Relaxed surfaces of Bi2S3 (Pnma)

Miller indices refer to the conventional cell with roughly a = 11.0 Å, b = 4.0 Å, c = 10.9 Å. A slab's termination, or an adsorbate's site, needn't be the most stable one. Unless it was free, the lattice is the bulk crystal's, which may come from another functional.

A (100) slab (8 Bi and 12 S atoms), relaxed in r2SCAN+rVV10:
20
Lattice="3.9319 0 0 0 10.8827 0 0 0 24.7811" pbc="T T F"
S 2.949 7.468 6.893
Bi 0.983 5.852 7.702
S 0.983 10.395 7.86
S 2.949 3.939 8.962
Bi 2.949 9.153 9.085
Bi 0.983 1.891 9.747
S 0.983 6.852 10.045
S 2.949 0.505 10.945
Bi 2.949 5.078 11.345
S 0.983 3.278 12.003
S 2.949 8.72 12.778
Bi 0.983 10.519 13.436
S 0.983 5.946 13.836
S 2.949 1.41 14.736
Bi 2.949 7.332 15.034
Bi 0.983 3.712 15.696
S 0.983 9.38 15.819
S 2.949 4.954 16.921
Bi 2.949 0.411 17.079
S 0.983 2.026 17.888

A (101) slab (16 Bi and 24 S atoms), relaxed in r2SCAN+rVV10:
40
Lattice="3.9319 0 0 0 15.5038 0 0 0 30.9579" pbc="T T F"
S 0.983 15.066 8.084
S 2.949 3.652 8.191
S 2.949 7.096 8.618
Bi 0.983 8.767 9.074
Bi 2.949 0.968 9.186
Bi 0.983 4.598 9.748
S 2.949 10.94 10.037
Bi 0.983 13.091 10.402
S 0.983 2.298 11.018
S 2.949 14.679 11.387
S 0.983 8.271 11.61
S 2.949 5.139 12.168
Bi 2.949 10.01 12.505
S 0.983 12.085 12.89
Bi 2.949 2.712 13.075
S 0.983 0.272 14.079
Bi 0.983 6.091 14.204
Bi 2.949 13.952 14.156
S 0.983 3.471 14.85
S 0.983 8.936 14.882
S 2.949 6.115 16.076
S 2.949 11.581 16.108
Bi 0.983 1.1 16.802
Bi 2.949 8.961 16.753
S 2.949 14.779 16.879
Bi 0.983 12.34 17.883
S 2.949 2.967 18.068
Bi 0.983 5.042 18.452
S 0.983 9.913 18.79
S 2.949 6.781 19.348
S 0.983 0.373 19.571
S 2.949 12.754 19.94
Bi 2.949 1.961 20.555
S 0.983 4.112 20.92
Bi 2.949 10.454 21.21
Bi 0.983 14.084 21.772
Bi 2.949 6.285 21.883
S 0.983 7.956 22.34
S 0.983 11.4 22.767
S 2.949 15.49 22.874

A (100) slab (16 Bi and 24 S atoms), relaxed in r2SCAN+rVV10 with the first 24 atoms held:
40
Lattice="3.9319 0 0 0 10.8827 0 0 0 35.8235" pbc="T T F"
Bi 2.949 5.102 11.46
S 0.983 3.323 12.03
S 2.949 8.764 12.751
Bi 0.983 10.543 13.322
S 0.983 6.074 13.8
S 2.949 1.397 14.604
Bi 2.949 7.355 15.05
Bi 0.983 3.528 15.253
S 0.983 9.486 15.698
S 2.949 4.809 16.502
Bi 2.949 0.34 16.981
S 0.983 2.118 17.551
S 2.949 7.56 18.272
Bi 0.983 5.781 18.843
S 0.983 10.25 19.321
S 2.949 4.044 20.125
Bi 2.949 8.969 20.571
Bi 0.983 1.913 20.774
S 0.983 6.838 21.219
S 2.949 0.633 22.024
Bi 2.949 5.102 22.502
S 0.983 3.323 23.072
S 2.949 8.764 23.794
Bi 0.983 10.543 24.364
S 2.949 7.513 6.95
Bi 0.983 5.887 7.772
S 0.983 10.44 7.909
S 2.949 4.011 9.031
Bi 2.949 9.165 9.134
Bi 0.983 1.917 9.701
S 0.983 6.898 10.107
S 2.949 0.589 10.92
S 0.983 6.031 24.904
S 2.949 1.457 25.717
Bi 2.949 7.358 26.122
Bi 0.983 3.724 26.69
S 0.983 9.453 26.793
S 2.949 4.999 27.915
Bi 2.949 0.446 28.051
S 0.983 2.072 28.873
